Relaxed structures: Im-3m Na(100) on Cmcm NbB(001)

4 cells of Na(100) on 5 of NbB(001), with [010] along [010]; the film is strained by +4.3% and −1.6% in the plane and −1.7% along its normal. The learned potential PET-MAD placed the film on the substrate, for up to three pairs of terminations. DFT then relaxed up to 6 Å on each side of the interface, with the rest of the substrate held and the rest of the film rigid, and the same atoms of each slab alone.

The interface (B40Na24Nb40), relaxed in r2SCAN+rVV10:
104
Lattice="0 8.7249 0 -8.2306 4.3624 0 0 0 36" pbc="T T F"
Nb 0.001 1.194 6.511
Nb -4.938 5.556 6.511
Nb -1.646 5.556 6.511
Nb -6.584 9.918 6.511
Nb -3.292 9.918 6.511
B -6.584 3.954 6.592
B -3.291 3.954 6.592
B -8.23 8.316 6.592
B -4.938 8.316 6.592
B -1.645 8.316 6.592
Nb -4.938 3.082 8.017
Nb -1.646 3.082 8.017
Nb -6.584 7.444 8.017
Nb -3.292 7.444 8.017
Nb 0 7.444 8.017
B -6.585 4.902 8.088
B -3.293 4.902 8.088
B -0.001 4.902 8.088
B -4.939 9.265 8.088
B -1.647 9.265 8.088
Nb 0 1.273 9.639
Nb -4.939 5.636 9.639
Nb -1.646 5.636 9.639
Nb -6.585 9.998 9.639
Nb -3.292 9.998 9.639
B -6.585 3.857 9.656
B -3.293 3.857 9.656
B -0.001 3.857 9.656
B -4.939 8.219 9.656
B -1.647 8.219 9.656
Nb -4.938 3.094 11.23
Nb -1.646 3.094 11.23
B -6.585 4.875 11.23
B -3.292 4.875 11.23
B 0 4.875 11.23
Nb -6.584 7.457 11.23
Nb -3.292 7.457 11.23
Nb 0 7.457 11.23
B -4.938 9.238 11.23
B -1.646 9.238 11.23
B -6.585 3.867 12.798
B -3.293 3.868 12.799
B -0.001 3.867 12.798
Nb -8.227 5.639 12.814
Nb -4.935 5.639 12.816
Nb -1.644 5.638 12.816
B -4.939 8.229 12.798
B -1.647 8.229 12.797
Nb -6.582 10.001 12.814
Nb -3.289 10.002 12.812
Nb -4.942 3.116 14.392
Nb -1.651 3.116 14.393
B -6.583 4.88 14.383
B -3.292 4.884 14.387
B -0.002 4.88 14.383
Nb -6.59 7.475 14.392
Nb -3.297 7.475 14.395
Nb -0.004 7.475 14.39
B -4.939 9.242 14.378
B -1.645 9.241 14.378
B -6.584 3.839 15.934
B -3.295 3.842 15.938
B -0.006 3.839 15.935
B -4.941 8.195 15.929
B -1.647 8.196 15.927
Nb -8.225 5.655 16.012
Nb -4.93 5.659 16.023
Nb -1.643 5.659 16.023
Nb -6.579 10.018 16.011
Nb -3.287 10.022 15.999
B -6.585 4.789 17.431
B -3.293 4.795 17.448
B -0.003 4.79 17.432
B -4.937 9.159 17.405
B -1.651 9.156 17.406
Nb -4.931 3.155 17.495
Nb -1.657 3.154 17.495
Nb -6.593 7.524 17.495
Nb -3.293 7.57 17.529
Nb -8.227 11.885 17.495
Na -0.343 1.063 19.615
Na -5.091 5.478 19.644
Na -1.499 5.479 19.645
Na -6.247 9.79 19.614
Na -3.294 2.926 21.019
Na -3.297 8.092 21.08
Na -7.467 7.651 21.764
Na -7.36 12.011 21.77
Na -5.174 5.538 23.477
Na -1.416 5.534 23.481
Na -1.314 1.149 23.624
Na -5.278 9.873 23.625
Na -3.295 3.35 25.648
Na -7.41 7.713 25.648
Na -3.295 7.713 25.648
Na -7.41 12.075 25.648
Na -1.24 1.172 27.658
Na -5.356 5.535 27.658
Na -1.24 5.535 27.658
Na -5.356 9.897 27.658
Na -3.297 3.356 29.761
Na -7.412 7.718 29.761
Na -3.297 7.718 29.761
Na -7.412 12.081 29.761

The strained slab of Im-3m Na(100) alone (Na24), relaxed in r2SCAN+rVV10:
24
Lattice="0 8.7249 0 -8.2306 4.3624 0 0 0 24" pbc="T T F"
Na -1.249 1.172 6.882
Na -5.365 5.545 6.866
Na -1.232 5.532 6.872
Na -5.351 9.901 6.881
Na -3.304 3.364 8.973
Na -7.413 7.717 8.975
Na -3.302 7.7 8.973
Na -7.416 12.075 8.972
Na -1.246 1.168 10.977
Na -5.358 5.533 10.991
Na -1.234 5.535 10.982
Na -5.35 9.895 10.98
Na -3.294 3.351 13.022
Na -7.409 7.714 13.022
Na -3.294 7.714 13.022
Na -7.409 12.076 13.022
Na -1.239 1.173 15.031
Na -5.354 5.535 15.031
Na -1.239 5.535 15.031
Na -5.354 9.898 15.031
Na -3.295 3.357 17.134
Na -7.41 7.719 17.134
Na -3.295 7.719 17.134
Na -7.41 12.082 17.134
